Relaxed point defects in Y2P4O13 (C2/c)

Each is one defect in a periodic cell, named by the atoms that it adds and removes. Nearby atoms may have rearranged, and its site needn't be the most stable one. Unless it was free, the lattice is the bulk crystal's, which may come from another functional.

F in place of one O atom (FO77P24Y12, charge -1), loosely relaxed in r2SCAN+rVV10:
114
Lattice="-5.875 -10.074 -0.0237 -5.875 10.074 -0.0237 3.7712 0 -12.2718" pbc="T T T"
Y -0.031 -3.362 -11.696
Y -5.918 -0.012 -11.702
Y -0.05 3.352 -11.722
O -2.361 -8.92 -11.618
O -2.338 -2.179 -11.575
O -2.326 4.535 -11.596
O -3.73 -6.774 -11.419
O -5.192 -4.591 -11.114
O -5.338 -2.191 -11.066
O 0.671 -1.221 -11.083
O -3.747 -0.093 -11.07
O 0.517 1.181 -11.087
O -5.166 2.134 -11.111
O -5.237 4.548 -11.124
O -3.728 6.64 -11.092
P -2.699 -7.659 -10.824
O -1.433 -6.71 -10.766
P -2.688 5.679 -10.665
P -2.692 -1.035 -10.64
P -5.781 3.328 -10.395
P -5.738 -3.437 -10.293
O -1.456 -0.122 -10.335
P 0.137 -0.049 -10.274
O -1.451 6.583 -10.349
O -0.694 -3.397 -9.592
O -6.556 -0.025 -9.603
O -0.533 3.359 -9.576
O -2.986 -7.968 -9.331
O -3.028 5.011 -9.252
O -3.037 -1.688 -9.225
O -5.612 3.345 -8.916
O -5.381 -3.437 -8.846
O 0.524 -0.023 -8.839
P -3.199 -6.481 -8.389
P -6.199 -0.066 -8.153
P -0.311 -3.421 -8.148
O -4.606 -0.135 -8.08
P -0.284 3.295 -8.098
O -4.603 6.564 -8.142
O -4.65 -6.949 -7.794
P -3.362 -1.044 -7.793
P -3.372 5.655 -7.828
O -6.746 -1.252 -7.379
O -2.299 -0.115 -7.374
O -6.594 1.154 -7.352
O -0.963 2.132 -7.378
O -2.332 6.61 -7.394
O -0.86 -4.581 -7.339
O -0.676 -2.188 -7.345
O -0.779 4.529 -7.336
O -2.345 -6.793 -7.184
O -3.714 -2.202 -6.874
O -3.74 4.504 -6.913
Y -6.086 3.321 -6.75
Y -6.064 -3.377 -6.743
Y -0.085 0.019 -6.71
F -3.892 -9.232 -6.439
Y -1.941 -3.356 -5.567
Y -7.908 0.019 -5.605
Y -1.962 3.35 -5.596
O -4.257 -4.562 -5.454
O -4.264 2.141 -5.454
O -4.245 8.712 -5.426
O -7.238 -4.532 -4.963
O -7.212 -2.133 -4.973
O -7.147 4.579 -4.969
O -5.69 -6.64 -4.922
O -1.358 -1.184 -4.949
O -5.685 0.054 -4.931
O -1.26 1.226 -4.946
O -7.243 2.165 -4.919
O -5.707 6.7 -4.835
P -4.616 -5.71 -4.526
P -4.62 0.992 -4.531
P -4.618 7.628 -4.465
O -3.388 -6.628 -4.21
P -7.68 -3.322 -4.158
P -1.789 0.041 -4.163
O -3.379 0.071 -4.244
P -7.676 3.407 -4.17
O -3.397 6.693 -4.14
O -8.487 0.027 -3.465
O -2.585 3.431 -3.494
O -2.57 -3.297 -3.449
O -4.933 -5.037 -3.105
O -4.923 1.651 -3.101
O -4.918 8.336 -3.058
O -7.267 -3.319 -2.723
O -1.422 0.013 -2.716
O -7.294 3.415 -2.726
O -6.512 -6.583 -1.971
P -2.206 -3.287 -2.005
P -8.093 0.054 -2.032
O -6.504 0.112 -1.972
P -2.229 3.434 -2.048
O -6.496 6.817 -1.915
P -5.264 -5.678 -1.681
P -5.264 1.022 -1.677
P -5.259 7.734 -1.625
O -4.203 -6.621 -1.264
O -2.649 2.18 -1.302
O -2.789 4.603 -1.257
O -2.622 -4.519 -1.221
O -2.746 -2.117 -1.202
O -8.479 -1.177 -1.225
O -4.219 0.077 -1.231
O -8.626 1.226 -1.225
O -4.212 6.799 -1.166
O -5.6 -4.524 -0.753
O -5.617 2.178 -0.757
O -5.612 8.9 -0.723
Y -7.904 -3.358 -0.613
Y -2.042 0.031 -0.607
Y -7.903 3.368 -0.637

F in place of one O atom (FO77P24Y12, atomic moments summing to 0.6 μB), loosely relaxed in r2SCAN+rVV10:
114
Lattice="-5.875 -10.074 -0.0237 -5.875 10.074 -0.0237 3.7712 0 -12.2718" pbc="T T T"
O -2.283 -8.857 -11.798
Y -0.053 -3.358 -11.696
Y -5.927 -0.01 -11.715
Y -0.058 3.339 -11.701
O -2.357 -2.186 -11.574
O -2.377 4.527 -11.578
P -2.447 -7.366 -11.454
O -3.778 -6.814 -11.076
O -5.233 -4.598 -11.112
O -5.371 -2.196 -11.102
O 0.661 -1.23 -11.068
O -3.766 -0.096 -11.07
O 0.505 1.168 -11.083
O -5.201 2.132 -11.101
O -5.4 4.52 -11.111
O -3.784 6.614 -11.062
P -2.71 -1.038 -10.644
P -2.722 5.674 -10.647
O -1.488 6.594 -10.363
O -1.472 -6.927 -10.255
P -5.775 -3.428 -10.311
O -1.475 -0.125 -10.343
P 0.114 -0.055 -10.274
P -5.761 3.29 -10.285
O -0.689 -3.404 -9.586
O -6.589 -0.052 -9.614
O -0.692 3.314 -9.592
O -3.052 -1.686 -9.224
O -3.045 5.026 -9.223
F -3.077 -8.554 -8.947
O -5.406 -3.403 -8.867
O 0.481 -0.019 -8.827
O -5.369 3.335 -8.848
P -6.215 -0.071 -8.171
O -4.617 -6.892 -8.102
P -0.324 -3.435 -8.141
O -4.624 -0.12 -8.1
P -0.329 3.278 -8.148
O -4.611 6.583 -8.084
P -3.389 -1.037 -7.803
P -3.373 5.67 -7.798
P -3.422 -7.782 -7.652
O -6.751 -1.241 -7.366
O -2.33 -0.099 -7.378
O -6.618 1.159 -7.372
O -0.71 4.518 -7.357
O -2.315 6.614 -7.383
O -2.355 -6.837 -7.283
O -0.874 -4.607 -7.348
O -0.725 -2.202 -7.348
O -0.892 2.116 -7.349
O -3.742 -2.185 -6.876
O -3.717 4.523 -6.867
Y -6.037 -3.369 -6.758
O -3.819 -8.867 -6.668
Y -0.177 -0.02 -6.714
Y -6.042 3.333 -6.747
Y -1.948 -3.353 -5.565
Y -7.824 0 -5.56
Y -1.945 3.368 -5.573
O -4.229 -4.533 -5.479
O -4.264 2.168 -5.455
O -4.253 8.877 -5.437
O -5.653 -6.608 -4.954
O -7.253 -4.531 -4.966
O -7.131 -2.128 -4.971
O -7.106 4.589 -4.971
O -1.388 -1.167 -4.946
O -5.664 0.075 -4.932
O -1.247 1.239 -4.937
O -7.239 2.179 -4.939
O -5.674 6.798 -4.926
P -4.586 -5.673 -4.543
P -4.611 1.026 -4.518
P -4.61 7.734 -4.509
O -3.362 -6.598 -4.238
P -7.667 -3.303 -4.173
O -3.374 0.115 -4.217
P -7.65 3.422 -4.168
O -3.379 6.808 -4.219
P -1.788 0.062 -4.145
O -2.572 -3.314 -3.45
O -8.451 0.037 -3.459
O -2.643 3.409 -3.477
O -4.899 -4.99 -3.131
O -4.942 1.679 -3.098
O -4.934 8.382 -3.084
O -7.293 -3.322 -2.73
O -1.411 0.026 -2.705
O -7.29 3.412 -2.722
O -6.501 -6.54 -2.088
P -2.218 3.441 -2.05
P -2.204 -3.295 -2.006
P -8.077 0.067 -2.017
O -6.492 6.812 -1.95
O -6.489 0.115 -1.942
P -5.255 -5.655 -1.727
P -5.254 1.039 -1.669
P -5.26 7.735 -1.66
O -4.208 -6.617 -1.309
O -4.187 0.105 -1.254
O -2.62 -4.522 -1.211
O -2.741 -2.122 -1.204
O -8.48 -1.165 -1.226
O -8.618 1.241 -1.222
O -2.562 2.202 -1.238
O -2.742 4.597 -1.219
O -4.197 6.797 -1.246
O -5.613 -4.532 -0.77
O -5.6 2.191 -0.744
O -5.613 8.876 -0.728
Y -7.924 -3.341 -0.617
Y -2.035 0.003 -0.595
Y -7.923 3.376 -0.615

F in place of one O atom (FO77P24Y12, charge -3), loosely relaxed in r2SCAN+rVV10:
114
Lattice="-5.875 -10.074 -0.0237 -5.875 10.074 -0.0237 3.7712 0 -12.2718" pbc="T T T"
Y -0.03 -3.339 -11.795
O -2.407 -9.012 -11.668
Y -5.702 -0.088 -11.666
Y -0.074 3.29 -11.664
O -2.372 4.436 -11.577
O -3.561 -0.301 -11.488
O -3.717 6.569 -11.192
O -3.797 -6.932 -11.098
O -5.177 -4.624 -11.098
O -5.486 -2.234 -11.128
P -2.641 -1.513 -11.141
O 0.799 -1.243 -11.11
O 0.303 1.104 -11.115
O -5.105 2.097 -11.051
O -5.393 4.482 -11.098
P -2.744 -7.897 -10.705
P -2.714 5.619 -10.68
O -1.487 -6.978 -10.464
P -5.753 -3.471 -10.296
O -1.484 -0.533 -10.348
P 0.012 -0.181 -10.319
P -5.781 3.245 -10.308
O -1.466 6.471 -10.346
O -0.513 -3.31 -9.638
O -6.335 0.018 -9.545
O -0.672 3.404 -9.545
O -3.072 -8.573 -9.321
O -3.123 5.029 -9.26
O -5.403 -3.44 -8.856
O -3.35 -1.64 -8.9
O 0.433 -0.059 -8.881
O -5.559 3.291 -8.835
O -4.532 -6.903 -8.159
P -0.173 -3.315 -8.189
P -6.138 0.02 -8.063
P -0.229 3.325 -8.117
O -4.46 6.766 -8.071
P -3.275 -7.844 -7.836
P -3.276 5.745 -7.825
O -4.633 0.132 -7.674
P -3.437 -0.974 -7.597
O -2.15 6.658 -7.541
O -0.636 -4.531 -7.432
O -0.681 -2.15 -7.367
O -6.786 1.213 -7.361
O -6.727 -1.181 -7.33
O -0.828 2.164 -7.334
O -0.558 4.544 -7.279
O -2.335 -0.058 -7.153
O -3.775 -9.011 -6.945
Y -6.755 3.453 -6.922
O -3.572 4.64 -6.862
Y -0.192 0.009 -6.768
F -2.751 -5.306 -6.658
Y -5.946 -3.296 -6.723
O -3.825 -2.031 -6.506
Y -2.001 -3.396 -5.649
Y -7.901 0.014 -5.604
Y -1.944 3.384 -5.573
O -4.118 2.25 -5.409
O -4.249 8.89 -5.442
O -4.526 -4.27 -5.154
O -7.655 2.286 -5.091
O -7.3 -4.499 -5.012
O -5.694 6.824 -4.984
O -7.166 -2.087 -4.923
O -1.356 -1.169 -4.9
O -5.738 0.307 -4.94
O -1.251 1.258 -4.921
O -5.61 -6.593 -4.826
O -6.908 4.561 -4.815
P -4.572 1.121 -4.534
P -4.635 7.74 -4.533
P -4.701 -5.524 -4.352
P -7.693 -3.301 -4.175
O -3.405 0.098 -4.246
P -1.803 0.069 -4.154
O -3.406 6.813 -4.23
P -7.696 3.466 -4.126
O -3.337 -6.191 -4.005
O -2.5 -3.368 -3.492
O -8.53 0.153 -3.511
O -2.487 3.446 -3.418
O -4.882 1.753 -3.09
O -4.954 8.368 -3.102
O -5.113 -5.023 -2.894
O -7.312 -3.383 -2.738
O -1.452 0.073 -2.701
O -7.286 3.18 -2.722
P -2.138 -3.35 -2.051
P -8.096 0.073 -2.086
O -6.512 0.17 -2.095
P -2.202 3.39 -1.96
O -6.43 6.732 -1.963
O -6.491 -6.778 -1.807
P -5.262 1.037 -1.712
P -5.219 7.702 -1.669
P -5.311 -5.789 -1.521
O -8.496 -1.215 -1.4
O -2.582 -4.582 -1.272
O -2.664 -2.164 -1.269
O -4.203 0.083 -1.342
O -4.145 6.763 -1.282
O -4.18 -6.682 -1.199
O -8.624 1.196 -1.207
O -2.703 2.169 -1.215
O -2.701 4.568 -1.153
O -5.627 2.154 -0.748
O -5.593 8.83 -0.746
Y -7.842 -3.35 -0.595
Y -2.082 -0.018 -0.599
Y -7.897 3.307 -0.603
O -5.689 -4.715 -0.533
O -5.574 -2.003 -0.149

F in place of one O atom (FO77P24Y12, charge -2, atomic moments summing to 0.6 μB), loosely relaxed in r2SCAN+rVV10:
114
Lattice="-5.875 -10.074 -0.0237 -5.875 10.074 -0.0237 3.7712 0 -12.2718" pbc="T T T"
Y 0.02 -3.378 -11.733
Y -5.92 0.016 -11.71
O -2.276 4.57 -11.676
Y -0.013 3.326 -11.623
O -2.364 -8.905 -11.521
O -2.364 -2.207 -11.544
O -5.154 2.142 -11.205
O -5.13 4.558 -11.247
O -3.667 6.686 -11.224
O -3.801 -6.856 -11.05
O -5.177 -4.586 -11.083
O -5.325 -2.184 -11.116
O 0.667 -1.254 -11.08
O -3.742 -0.082 -11.063
O -1.4 -6.613 -11.018
O 0.477 1.14 -11.025
P -2.658 5.711 -10.752
P -2.596 -7.639 -10.645
P -2.721 -1.057 -10.622
P -5.774 3.369 -10.548
O -1.431 6.613 -10.391
P -5.727 -3.406 -10.304
O -1.468 -0.189 -10.28
P 0.122 -0.106 -10.242
O -0.504 -3.516 -9.58
O -6.528 -0.12 -9.599
O -0.804 3.331 -9.573
O -3.053 5.073 -9.352
O -2.381 -7.842 -9.177
O -3.115 -1.702 -9.216
O -5.691 3.385 -9.063
O -5.362 -3.363 -8.867
O 0.515 -0.12 -8.808
O -4.718 -7.262 -8.212
P -0.094 -3.466 -8.137
P -6.211 -0.076 -8.142
P -0.37 3.201 -8.144
O -4.386 6.755 -8.106
O -4.614 -0.064 -8.045
P -3.201 5.719 -7.887
P -3.421 -1.045 -7.789
O -2.08 6.635 -7.593
F -2.803 -4.953 -7.403
O -0.683 -2.283 -7.379
O -2.312 -0.17 -7.385
O -6.695 1.135 -7.371
Y -7.184 3.383 -7.422
O -6.684 -1.255 -7.318
O -1.055 2.097 -7.338
O -0.552 4.456 -7.304
O -6.266 5.405 -7.315
O -3.468 4.595 -6.951
O -3.796 -2.177 -6.855
P -3.872 -7.568 -6.842
Y -5.944 -3.428 -6.741
Y -0.202 -0.093 -6.695
O -4.006 -9.098 -6.517
Y -1.989 -3.494 -5.718
Y -7.869 -0.077 -5.598
Y -2.021 3.326 -5.559
O -4.284 8.712 -5.485
O -4.02 2.089 -5.362
O -4.389 -4.529 -5.303
O -7.604 2.12 -5.082
O -7.316 4.495 -5.14
O -7.262 -4.556 -4.991
O -7.158 -2.163 -4.955
O -1.374 -1.248 -4.958
O -5.709 0.19 -4.924
O -1.298 1.157 -4.914
O -5.744 6.692 -4.833
O -5.759 -6.666 -4.737
P -4.545 0.994 -4.502
P -4.648 7.619 -4.511
P -4.717 -5.677 -4.383
P -7.691 -3.354 -4.179
O -3.413 -0.071 -4.19
P -7.763 3.367 -4.245
O -3.407 6.7 -4.226
P -1.814 -0.044 -4.144
O -3.451 -6.506 -3.974
O -2.555 -3.299 -3.526
O -8.447 -0.06 -3.474
O -2.488 3.436 -3.384
O -4.833 1.635 -3.051
O -4.886 8.357 -3.101
O -5.079 -4.988 -2.988
O -7.175 3.314 -2.87
O -7.337 -3.363 -2.726
O -1.437 -0.059 -2.694
P -2.199 -3.278 -2.084
P -8.052 0.028 -2.043
O -6.462 0.093 -1.993
O -6.488 6.871 -1.975
P -2.179 3.409 -1.936
O -6.473 -6.647 -1.752
P -5.231 1.007 -1.653
P -5.242 7.757 -1.671
P -5.252 -5.68 -1.574
O -4.129 -6.59 -1.278
O -2.566 -4.536 -1.318
O -2.764 -2.134 -1.252
O -8.588 1.229 -1.289
O -8.443 -1.176 -1.203
O -4.205 0.064 -1.159
O -2.622 2.16 -1.19
O -4.204 6.805 -1.217
O -2.744 4.574 -1.141
O -5.572 8.923 -0.754
O -5.618 2.162 -0.744
Y -7.818 3.369 -0.739
O -5.577 -4.524 -0.643
Y -7.911 -3.361 -0.598
Y -2.013 0.02 -0.553

F in place of one O atom (FO207P64Y32, charge +1), relaxed in r2SCAN+rVV10:
304
Lattice="7.9789 0 12.3191 -11.75 -13.4319 -0.0473 11.75 -13.4319 0.0473" pbc="T T T"
Y -9.693 -13.458 0.54
Y 2.045 -20.156 0.594
Y -3.837 -16.802 0.568
Y 7.916 -16.803 0.614
Y 2.037 -13.448 0.597
Y -3.84 -10.084 0.573
Y 7.89 -10.074 0.583
Y 2.031 -6.73 0.587
O -0.254 -25.668 0.676
O -0.272 -18.975 0.719
O -6.152 -15.62 0.702
O 5.63 -15.604 0.735
O -0.278 -12.256 0.708
O -6.142 -8.893 0.69
O 5.603 -8.898 0.738
O -0.278 -5.544 0.723
O -1.671 -23.56 1.167
O 2.641 -22.339 1.223
O -3.153 -21.393 1.183
O 4.2 -20.231 1.244
O -3.277 -18.987 1.194
O 2.731 -18.024 1.207
O -1.688 -16.886 1.223
O 2.597 -15.623 1.212
O -3.137 -14.669 1.177
O -7.557 -13.527 1.205
O 4.217 -13.517 1.243
O -3.279 -12.266 1.188
O -9.001 -11.316 1.164
O 2.736 -11.316 1.203
O -1.685 -10.166 1.219
O 2.595 -8.914 1.205
O -3.133 -7.952 1.185
O 4.184 -6.813 1.239
O -3.273 -5.55 1.187
O 2.736 -4.598 1.199
O -1.682 -3.448 1.218
O 2.598 -2.194 1.215
O 8.639 -14.657 1.264
O 8.489 -12.252 1.26
P -0.593 -24.487 1.543
P -0.629 -17.826 1.644
P -6.499 -14.469 1.627
P -0.629 -11.11 1.638
P -0.628 -4.391 1.645
P 5.256 -21.176 1.663
P 5.268 -14.465 1.667
P 5.244 -7.748 1.664
O 0.624 -23.587 1.888
O 0.603 -16.904 1.934
O -5.265 -13.552 1.914
O 0.607 -10.196 1.933
O 0.61 -3.478 1.936
P 2.224 -23.569 2
O 6.49 -20.263 1.965
P -3.688 -20.217 1.984
P 2.189 -16.853 2.007
O 6.507 -13.562 2.009
P -3.678 -13.499 1.98
P 2.193 -10.144 2.003
P -3.673 -6.781 1.984
O 6.475 -6.827 1.957
P 2.196 -3.43 2.002
P 8.096 -13.485 2.06
O 1.408 -20.207 2.708
O 7.275 -16.861 2.718
O -4.476 -16.827 2.677
O 1.346 -13.484 2.685
O -4.484 -10.114 2.678
O 7.259 -10.13 2.708
O 1.396 -6.764 2.695
O 13.127 -13.456 2.753
O 4.925 -21.826 3.088
O -0.957 -18.476 3.066
O -6.831 -15.106 3.054
O 4.912 -15.133 3.078
O -0.957 -11.758 3.061
O 10.809 -11.68 3.069
O 4.92 -8.397 3.088
O -0.961 -5.028 3.072
O -3.315 -20.207 3.428
O 2.561 -16.826 3.45
O -3.302 -13.476 3.422
O 2.57 -10.118 3.445
O -3.298 -6.754 3.427
O 2.576 -3.407 3.444
O 2.544 -23.562 3.455
O 8.483 -13.437 3.509
P 1.791 -20.215 4.148
P -4.106 -16.851 4.12
P 1.72 -13.511 4.128
P -4.103 -10.142 4.118
P 1.765 -6.79 4.139
O 3.377 -20.249 4.219
O -2.52 -16.91 4.197
P 7.638 -16.875 4.161
O 3.307 -13.59 4.175
O -8.397 -13.528 4.168
P 13.517 -13.49 4.19
O -2.519 -10.195 4.185
P 7.589 -10.129 4.153
O 9.221 -10.113 4.226
O 3.352 -6.838 4.217
O 9.225 -16.892 4.257
P 10.508 -10.9 4.369
P 4.603 -21.177 4.51
P -1.289 -17.83 4.489
P 10.465 -17.813 4.543
P -7.163 -14.455 4.473
P 4.537 -14.493 4.487
P -1.286 -11.112 4.483
P 4.588 -7.748 4.511
O 5.664 -20.249 4.947
O 1.373 -18.987 4.938
O -0.23 -16.895 4.918
O -4.509 -15.619 4.915
O 7.194 -15.638 4.933
O 1.181 -14.675 4.937
O -6.109 -13.516 4.909
O 5.572 -13.521 4.917
O 1.349 -12.272 4.924
O -4.645 -11.312 4.921
O -0.232 -10.169 4.911
O 11.555 -10.077 4.942
O -4.499 -8.91 4.917
O 1.222 -7.959 4.939
O 5.643 -6.804 4.934
O 1.361 -5.556 4.931
O 1.272 -21.39 4.96
O 7.108 -18.039 4.974
O 11.524 -16.871 4.966
O 12.997 -14.669 4.999
O 13.087 -12.266 4.999
O 7.138 -11.322 4.961
O 7.202 -8.91 4.951
O 7.098 -4.589 4.968
F 10.151 -12.104 5.342
O 4.237 -22.331 5.431
O -1.642 -18.982 5.413
O 4.207 -15.633 5.427
O -1.641 -12.259 5.41
O 4.242 -8.9 5.438
O 4.224 -2.17 5.444
O 10.112 -18.964 5.465
Y -3.93 -13.445 5.529
Y 1.952 -3.399 5.546
Y 2.018 -23.497 5.587
Y 7.828 -20.166 5.584
Y 1.922 -16.803 5.56
Y 7.65 -13.507 5.57
Y 1.922 -10.091 5.551
Y 7.798 -6.707 5.585
Y 0.161 -20.127 6.73
Y 0.131 -13.419 6.728
Y 0.146 -6.709 6.726
Y 6.061 -23.485 6.753
Y 6.012 -16.8 6.756
Y 12.054 -13.481 6.844
Y 5.995 -10.048 6.773
Y 6.027 -3.335 6.755
O 3.748 -24.659 6.889
O 3.725 -17.966 6.871
O -2.155 -14.606 6.851
O 9.577 -14.513 6.866
O 3.709 -11.241 6.876
O -2.144 -7.881 6.858
O 9.588 -7.894 6.878
O 3.718 -4.53 6.87
O 0.866 -22.285 7.336
O 0.717 -17.955 7.35
O 8.199 -16.631 7.349
O 0.853 -15.552 7.343
O -5.141 -14.587 7.336
O -4.965 -12.186 7.329
O 6.692 -12.203 7.347
O 0.71 -11.238 7.345
O 0.862 -8.836 7.339
O 6.602 -21.308 7.374
O 2.319 -20.057 7.378
O 6.753 -18.905 7.379
O 12.441 -17.963 7.386
O -3.567 -16.694 7.353
O 12.701 -15.577 7.411
O 6.534 -14.602 7.366
O 2.292 -13.328 7.367
O 14.139 -13.334 7.448
O 12.454 -11.251 7.364
O -3.55 -9.969 7.358
O 8.178 -9.984 7.372
O 6.589 -7.876 7.372
O 2.305 -6.615 7.371
O 6.723 -5.472 7.365
P 3.375 -19.113 7.801
P -2.508 -15.755 7.777
P 9.247 -15.685 7.786
P 3.344 -12.387 7.802
P -2.495 -9.029 7.787
P 9.232 -9.04 7.805
P 3.365 -5.679 7.798
P 15.177 -12.37 7.88
O 4.615 -20.023 8.092
O -1.274 -16.674 8.068
P 0.312 -16.722 8.143
O 10.499 -16.582 8.056
P -5.504 -13.35 8.137
O 4.571 -13.309 8.11
P 0.322 -10.005 8.142
O 10.471 -9.966 8.077
O -1.265 -9.945 8.083
O 4.598 -6.597 8.092
P 6.202 -20.078 8.172
P 12.074 -16.729 8.186
P 6.152 -13.365 8.169
O 16.408 -13.266 8.188
P 12.057 -10.022 8.176
P 6.184 -6.643 8.167
O -0.485 -13.388 8.843
O 5.41 -23.473 8.861
O 11.269 -20.106 8.888
O 5.391 -16.756 8.862
O 11.298 -13.418 8.894
O 5.383 -10.028 8.869
O 11.275 -6.685 8.882
O 5.392 -3.303 8.865
O 3.046 -18.464 9.222
O -2.83 -15.109 9.202
O 8.918 -15.071 9.222
O 3.02 -11.74 9.224
O 8.914 -8.401 9.229
O 3.037 -5.029 9.219
O 8.922 -21.817 9.258
O 14.805 -11.727 9.287
O 6.568 -20.111 9.616
O 12.41 -16.769 9.634
O 0.684 -16.75 9.586
O -5.129 -13.38 9.579
O 6.551 -13.387 9.602
O 12.418 -10.064 9.619
O 0.7 -10.03 9.583
O 6.558 -6.67 9.609
P 5.775 -23.438 10.306
P 11.642 -20.079 10.331
P 5.775 -16.719 10.303
P -0.109 -13.364 10.285
P 11.656 -13.37 10.344
P 5.762 -10.002 10.312
P 11.646 -6.652 10.326
P 5.767 -3.283 10.307
O 7.359 -23.38 10.39
O 1.483 -20.026 10.353
O 7.363 -16.65 10.352
O 1.477 -13.315 10.358
O 13.243 -13.299 10.405
O 7.35 -9.952 10.37
O 1.478 -6.591 10.356
O 7.353 -3.233 10.38
P 2.716 -19.108 10.646
P 8.598 -15.734 10.644
P 2.708 -12.393 10.649
P 2.712 -5.674 10.645
P 8.596 -22.462 10.68
P 14.472 -12.384 10.708
P 8.587 -9.039 10.66
P 8.592 -2.322 10.673
O 5.368 -24.669 11.102
O 9.65 -23.405 11.11
O 5.217 -22.268 11.097
O 11.245 -21.312 11.126
O 3.776 -20.046 11.072
O 11.094 -18.912 11.134
O 5.386 -17.951 11.104
O 9.66 -16.675 11.054
O 5.229 -15.55 11.102
O -0.509 -14.597 11.08
O 11.266 -14.598 11.141
O 3.772 -13.329 11.065
O 15.528 -13.323 11.135
O -0.65 -12.194 11.088
O 11.098 -12.198 11.124
O 5.363 -11.234 11.103
O 9.645 -9.981 11.078
O 5.223 -8.83 11.109
O 11.247 -7.886 11.119
O 3.772 -6.612 11.068
O 11.098 -5.483 11.123
O 5.363 -4.514 11.1
O 9.648 -3.266 11.095
O 16.976 -15.542 11.156
O 8.242 -21.316 11.609
O 2.364 -17.958 11.571
O 14.11 -17.955 11.618
O 8.25 -14.591 11.579
O 2.355 -11.246 11.578
O 14.114 -11.234 11.629
O 8.241 -7.886 11.582
O 8.243 -1.175 11.605
Y 5.93 -20.129 11.722
Y 0.054 -16.78 11.695
Y 5.925 -13.415 11.725
Y 0.071 -10.058 11.688
Y 11.789 -10.057 11.743
Y 5.924 -6.698 11.722
Y 11.801 -16.785 11.751
Y 17.683 -13.426 11.765

F in place of one O atom (FO77P24Y12, charge +1), loosely relaxed in HSE06:
114
Lattice="-5.875 -10.074 -0.0237 -5.875 10.074 -0.0237 3.7712 0 -12.2718" pbc="T T T"
Y -0.033 -3.372 -11.695
Y -5.896 -0.038 -11.712
Y -0.076 3.347 -11.725
O -2.379 -8.889 -11.619
O -2.357 -2.195 -11.557
O -2.381 4.526 -11.561
O -3.784 -6.79 -11.11
O -5.257 -4.609 -11.123
O -5.377 -2.209 -11.092
O 0.657 -1.235 -11.062
O -3.754 -0.107 -11.056
O 0.496 1.164 -11.06
O -5.234 2.104 -11.112
O -5.338 4.507 -11.107
O -3.779 6.621 -11.071
P -2.701 -7.712 -10.753
P -2.707 -1.054 -10.634
P -2.73 5.678 -10.649
O -1.482 -6.81 -10.443
O -1.494 6.586 -10.363
P -5.79 -3.444 -10.319
O -1.469 -0.158 -10.305
P 0.113 -0.069 -10.266
P -5.766 3.282 -10.333
O -0.678 -3.464 -9.585
O -6.641 -0.047 -9.614
O -0.709 3.288 -9.6
O -3.032 -8.315 -9.272
O -3.07 -1.697 -9.222
O -3.069 5.051 -9.225
O -5.422 -3.442 -8.877
O -5.462 3.287 -8.879
O 0.495 -0.022 -8.82
P -6.256 -0.083 -8.18
P -0.378 3.281 -8.161
O -4.632 -6.789 -8.108
P -0.325 -3.455 -8.143
O -4.677 -0.156 -8.137
O -4.619 6.611 -8.065
P -3.341 -7.56 -7.968
P -3.45 -1.066 -7.821
P -3.391 5.68 -7.802
O -2.302 -6.732 -7.399
O -0.785 -2.222 -7.384
O -6.775 -1.252 -7.366
O -2.419 -0.103 -7.378
O -6.648 1.146 -7.371
O -0.842 2.094 -7.358
O -0.762 4.497 -7.362
O -2.327 6.6 -7.369
O -0.835 -4.618 -7.323
F -3.685 -8.766 -7.013
O -3.787 -2.204 -6.893
O -3.747 4.519 -6.896
Y -6.049 -3.391 -6.775
Y -0.343 -0.094 -6.759
Y -5.976 3.353 -6.744
Y -1.928 -3.365 -5.539
Y -7.651 -0.055 -5.5
Y -1.927 3.371 -5.531
O -4.286 8.997 -5.462
O -4.255 -4.529 -5.448
O -4.232 2.216 -5.414
O -5.649 -6.613 -4.962
O -7.288 -4.533 -4.975
O -7.015 -2.152 -4.951
O -1.214 1.22 -4.963
O -7.268 2.181 -5.001
O -7.086 4.579 -4.973
O -5.644 6.878 -4.973
O -1.437 -1.169 -4.939
O -5.582 0.112 -4.918
P -4.596 -5.677 -4.527
P -4.558 1.079 -4.475
P -4.598 7.827 -4.547
O -3.36 -6.594 -4.271
O -3.343 6.936 -4.3
P -7.652 -3.296 -4.183
O -3.333 0.191 -4.152
P -7.655 3.411 -4.195
P -1.759 0.076 -4.133
O -8.402 0.009 -3.453
O -2.557 -3.33 -3.441
O -2.537 3.378 -3.436
O -4.927 -5.053 -3.108
O -4.939 1.709 -3.075
O -4.918 8.425 -3.112
O -7.307 3.368 -2.753
O -7.325 -3.341 -2.738
O -1.359 0.045 -2.705
P -2.182 -3.286 -2.002
P -8.055 0.061 -2.005
P -2.187 3.421 -1.991
O -6.479 6.876 -1.969
O -6.483 -6.58 -1.928
O -6.476 0.142 -1.937
P -5.245 -5.667 -1.675
P -5.252 1.059 -1.655
P -5.238 7.778 -1.691
O -4.186 -6.601 -1.255
O -4.181 6.834 -1.288
O -2.564 -4.517 -1.207
O -2.742 -2.119 -1.214
O -8.438 -1.168 -1.211
O -4.19 0.125 -1.246
O -8.619 1.229 -1.231
O -2.586 2.191 -1.203
O -2.756 4.587 -1.213
O -5.581 -4.511 -0.763
O -5.568 8.917 -0.755
O -5.599 2.204 -0.734
Y -7.936 -3.355 -0.626
Y -2.057 0.001 -0.609
Y -7.925 3.373 -0.639
